Relaxed structures: P63/mmc BN(0001) on P-3m1 BaMg2As2(0001)

13 cells of BN(0001) on 4 of BaMg2As2(0001), with [2-750] along [11-20]; the film is strained by −0.9% and −0.9% in the plane and −0.4% along its normal. The learned potential PET-MAD placed the film on the substrate, for up to three pairs of terminations. DFT then relaxed up to 6 Å on each side of the interface, with the rest of the substrate held and the rest of the film rigid, and the same atoms of each slab alone.

The interface (24 As, 78 B, 12 Ba, 24 Mg and 78 N atoms), relaxed in r2SCAN+rVV10:
216
Lattice="8.9361 0 0 -4.468 7.7389 0 0 0 53.76" pbc="T T F"
Mg 2.23 1.292 6.504
Mg 6.698 1.292 6.504
Mg -0.004 5.161 6.504
Mg 4.464 5.161 6.504
As -0.003 2.58 7.081
As 4.465 2.58 7.081
As -2.237 6.449 7.081
As 2.231 6.449 7.081
Ba 0.002 0.005 9.278
Ba 4.47 0.005 9.278
Ba -2.232 3.874 9.278
Ba 2.236 3.874 9.278
As 2.234 1.29 11.384
As 6.702 1.29 11.384
As 0 5.159 11.384
As 4.468 5.159 11.384
Mg 0 2.58 12.182
Mg 4.468 2.58 12.182
Mg -2.234 6.449 12.182
Mg 2.234 6.449 12.182
Mg 2.234 1.29 14.08
Mg 6.702 1.29 14.08
Mg 0 5.159 14.08
Mg 4.468 5.159 14.08
As 0 2.58 14.878
As 4.468 2.58 14.878
As -2.234 6.449 14.878
As 2.234 6.449 14.878
Ba 0 0 16.995
Ba 4.468 0 16.995
Ba -2.234 3.869 16.995
Ba 2.234 3.869 16.995
As 2.234 1.29 19.113
As 6.702 1.29 19.113
As 0 5.159 19.113
As 4.468 5.159 19.113
Mg 0 2.58 19.911
Mg 4.468 2.58 19.911
Mg -2.234 6.449 19.911
Mg 2.234 6.449 19.911
Mg 2.234 1.29 21.809
Mg 6.702 1.29 21.809
Mg 0 5.159 21.809
Mg 4.468 5.159 21.809
As 0 2.58 22.607
As 4.468 2.58 22.607
As -2.234 6.449 22.607
As 2.234 6.449 22.607
Ba 4.471 0 24.728
Ba 2.235 3.87 24.728
Ba 6.702 3.866 24.726
Ba 4.465 7.737 24.727
As 2.216 1.286 26.914
As 6.697 1.291 26.93
As 4.472 5.147 26.921
As 0.007 5.173 26.918
Mg -0.011 2.597 27.495
Mg 4.449 2.565 27.509
Mg -2.236 6.444 27.493
Mg 2.254 6.45 27.52
B 6.932 0.075 30.734
B 2.806 1.261 30.728
N 3.842 2.255 30.693
N -0.285 3.441 30.72
B 3.496 3.647 30.742
B -0.627 4.834 30.736
N -2.003 5.231 30.743
B 1.773 5.426 30.736
B 4.185 6.021 30.714
N 2.805 6.421 30.658
N -3.722 7.015 30.749
N 5.558 0.466 30.779
B 0.403 0.666 30.767
N 7.965 1.063 30.777
N 1.434 1.658 30.781
B 5.218 1.854 30.756
B -1.319 2.45 30.761
N 6.244 2.85 30.778
B 1.093 3.046 30.757
N 2.121 4.039 30.753
B 5.9 4.239 30.764
N 4.527 4.635 30.781
N 0.402 5.825 30.786
B -2.347 6.62 30.77
B 0.059 7.213 30.773
N -1.316 7.611 30.763
N 6.938 0.061 34.055
B 5.563 0.458 34.055
N 0.408 0.656 34.058
B 7.97 1.054 34.055
N 2.814 1.252 34.057
B 1.439 1.649 34.055
N 5.22 1.847 34.055
B 3.845 2.244 34.056
N -1.31 2.443 34.056
B 6.251 2.839 34.056
N 1.096 3.038 34.055
B -0.279 3.435 34.057
N 3.501 3.633 34.053
B 2.127 4.03 34.053
N 5.907 4.228 34.057
B 4.533 4.625 34.053
N -0.623 4.824 34.057
B -1.998 5.22 34.056
N 1.783 5.419 34.053
B 0.408 5.816 34.054
N 4.189 6.014 34.055
B 2.814 6.412 34.055
N -2.341 6.609 34.055
B -3.716 7.006 34.056
N 0.064 7.205 34.057
B -1.31 7.602 34.056
B 6.932 0.051 37.279
N 5.557 0.447 37.279
B 0.402 0.646 37.279
N 7.963 1.043 37.279
B 2.808 1.241 37.279
N 1.433 1.638 37.279
B 5.214 1.836 37.279
N 3.839 2.233 37.279
B -1.317 2.432 37.279
N 6.245 2.829 37.279
B 1.089 3.027 37.279
N -0.285 3.424 37.279
B 3.495 3.622 37.279
N 2.12 4.019 37.279
B 5.901 4.218 37.279
N 4.526 4.614 37.279
B -0.629 4.813 37.279
N -2.004 5.21 37.279
B 1.777 5.408 37.279
N 0.402 5.805 37.279
B 4.183 6.003 37.279
N 2.808 6.4 37.279
B -2.348 6.599 37.279
N -3.722 6.996 37.279
B 0.058 7.194 37.279
N -1.316 7.591 37.279
N 6.932 0.051 40.501
B 5.557 0.447 40.501
N 0.402 0.646 40.501
B 7.963 1.043 40.501
N 2.808 1.241 40.501
B 1.433 1.638 40.501
N 5.214 1.836 40.501
B 3.839 2.233 40.501
N -1.317 2.432 40.501
B 6.245 2.829 40.501
N 1.089 3.027 40.501
B -0.285 3.424 40.501
N 3.495 3.622 40.501
B 2.12 4.019 40.501
N 5.901 4.218 40.501
B 4.526 4.614 40.501
N -0.629 4.813 40.501
B -2.004 5.21 40.501
N 1.777 5.408 40.501
B 0.402 5.805 40.501
N 4.183 6.003 40.501
B 2.808 6.4 40.501
N -2.348 6.599 40.501
B -3.722 6.996 40.501
N 0.058 7.194 40.501
B -1.316 7.591 40.501
B 6.929 0.042 43.824
N 5.554 0.439 43.824
B 0.399 0.637 43.824
N 7.96 1.034 43.824
B 2.805 1.233 43.824
N 1.43 1.63 43.824
B 5.211 1.828 43.824
N 3.836 2.225 43.824
B -1.319 2.423 43.824
N 6.241 2.82 43.824
B 1.087 3.019 43.824
N -0.289 3.416 43.824
B 3.492 3.614 43.824
N 2.117 4.011 43.824
B 5.898 4.209 43.824
N 4.523 4.606 43.824
B -0.632 4.804 43.824
N -2.007 5.201 43.824
B 1.774 5.4 43.824
N 0.399 5.797 43.824
B 4.18 5.995 43.824
N 2.804 6.392 43.824
B -2.35 6.59 43.824
N -3.726 6.987 43.824
B 0.055 7.186 43.824
N -1.32 7.583 43.824
N 6.939 0.052 47.146
B 5.565 0.449 47.147
N 0.409 0.647 47.146
B 7.971 1.044 47.147
N 2.815 1.243 47.146
B 1.44 1.64 47.147
N 5.221 1.838 47.146
B 3.846 2.235 47.147
N -1.309 2.433 47.146
B 6.252 2.83 47.147
N 1.097 3.029 47.146
B -0.278 3.426 47.147
N 3.502 3.624 47.146
B 2.128 4.021 47.147
N 5.908 4.219 47.146
B 4.534 4.616 47.147
N -0.622 4.814 47.146
B -1.996 5.212 47.147
N 1.784 5.41 47.146
B 0.409 5.807 47.147
N 4.19 6.005 47.146
B 2.815 6.402 47.147
N -2.34 6.6 47.146
B -3.715 6.997 47.147
N 0.066 7.196 47.146
B -1.309 7.593 47.147

The strained slab of P63/mmc BN(0001) alone (78 B and 78 N atoms), relaxed in r2SCAN+rVV10:
156
Lattice="8.9361 0 0 -4.468 7.7389 0 0 0 30.24" pbc="T T F"
B 6.945 0.057 6.865
N 5.57 0.454 6.867
B 0.415 0.652 6.865
N 7.976 1.049 6.866
B 2.82 1.248 6.866
N 1.445 1.645 6.867
B 5.226 1.843 6.865
N 3.851 2.24 6.867
B -1.304 2.438 6.866
N 6.257 2.836 6.866
B 1.102 3.034 6.864
N -0.273 3.431 6.867
B 3.508 3.629 6.865
N 2.132 4.026 6.867
B 5.914 4.224 6.865
N 4.539 4.622 6.867
B -0.616 4.82 6.865
N -1.991 5.217 6.867
B 1.79 5.415 6.866
N 0.414 5.812 6.866
B 4.195 6.01 6.866
N 2.82 6.407 6.867
B -2.335 6.605 6.865
N -3.71 7.002 6.867
B 0.071 7.2 6.865
N -1.304 7.597 6.867
N 6.94 0.053 10.175
B 5.566 0.45 10.175
N 0.41 0.648 10.175
B 7.971 1.045 10.175
N 2.816 1.244 10.175
B 1.44 1.641 10.175
N 5.222 1.839 10.175
B 3.847 2.236 10.176
N -1.309 2.435 10.175
B 6.253 2.832 10.176
N 1.097 3.03 10.175
B -0.278 3.427 10.176
N 3.503 3.625 10.175
B 2.128 4.022 10.175
N 5.909 4.221 10.175
B 4.534 4.617 10.175
N -0.622 4.816 10.175
B -1.997 5.213 10.175
N 1.785 5.411 10.175
B 0.41 5.808 10.175
N 4.19 6.006 10.175
B 2.815 6.403 10.175
N -2.34 6.602 10.175
B -3.715 6.998 10.175
N 0.066 7.197 10.175
B -1.309 7.594 10.175
B 6.936 0.059 13.508
N 5.561 0.456 13.508
B 0.406 0.655 13.508
N 7.967 1.052 13.508
B 2.812 1.25 13.508
N 1.437 1.647 13.508
B 5.218 1.845 13.508
N 3.843 2.242 13.508
B -1.312 2.441 13.508
N 6.249 2.838 13.508
B 1.093 3.036 13.508
N -0.281 3.433 13.508
B 3.499 3.631 13.508
N 2.124 4.028 13.508
B 5.905 4.227 13.508
N 4.53 4.623 13.508
B -0.625 4.822 13.508
N -2 5.219 13.508
B 1.781 5.417 13.508
N 0.406 5.814 13.508
B 4.187 6.013 13.508
N 2.812 6.409 13.508
B -2.344 6.608 13.508
N -3.718 7.005 13.508
B 0.062 7.203 13.508
N -1.312 7.6 13.508
N 6.936 0.059 16.73
B 5.561 0.456 16.73
N 0.406 0.655 16.73
B 7.967 1.052 16.73
N 2.812 1.25 16.73
B 1.437 1.647 16.73
N 5.218 1.845 16.73
B 3.843 2.242 16.73
N -1.312 2.441 16.73
B 6.249 2.838 16.73
N 1.093 3.036 16.73
B -0.281 3.433 16.73
N 3.499 3.631 16.73
B 2.124 4.028 16.73
N 5.905 4.227 16.73
B 4.53 4.623 16.73
N -0.625 4.822 16.73
B -2 5.219 16.73
N 1.781 5.417 16.73
B 0.406 5.814 16.73
N 4.187 6.013 16.73
B 2.812 6.409 16.73
N -2.344 6.608 16.73
B -3.718 7.005 16.73
N 0.062 7.203 16.73
B -1.312 7.6 16.73
B 6.933 0.051 20.052
N 5.558 0.448 20.053
B 0.403 0.646 20.052
N 7.964 1.043 20.053
B 2.809 1.242 20.052
N 1.434 1.639 20.053
B 5.215 1.837 20.052
N 3.84 2.234 20.053
B -1.315 2.432 20.052
N 6.245 2.829 20.053
B 1.09 3.028 20.052
N -0.285 3.425 20.053
B 3.496 3.623 20.052
N 2.121 4.02 20.053
B 5.902 4.218 20.052
N 4.527 4.615 20.053
B -0.628 4.814 20.052
N -2.003 5.21 20.053
B 1.778 5.409 20.052
N 0.403 5.806 20.053
B 4.184 6.004 20.052
N 2.809 6.401 20.053
B -2.347 6.599 20.052
N -3.722 6.996 20.053
B 0.059 7.195 20.052
N -1.316 7.592 20.053
N 6.944 0.061 23.375
B 5.569 0.458 23.376
N 0.413 0.656 23.375
B 7.975 1.054 23.376
N 2.819 1.252 23.375
B 1.445 1.649 23.376
N 5.225 1.847 23.375
B 3.85 2.244 23.376
N -1.305 2.442 23.375
B 6.256 2.839 23.376
N 1.101 3.038 23.375
B -0.274 3.435 23.376
N 3.507 3.633 23.375
B 2.132 4.03 23.376
N 5.912 4.228 23.375
B 4.538 4.625 23.376
N -0.618 4.824 23.375
B -1.992 5.221 23.376
N 1.788 5.419 23.375
B 0.413 5.816 23.376
N 4.194 6.014 23.375
B 2.819 6.411 23.376
N -2.336 6.609 23.375
B -3.711 7.006 23.376
N 0.07 7.205 23.375
B -1.305 7.602 23.376
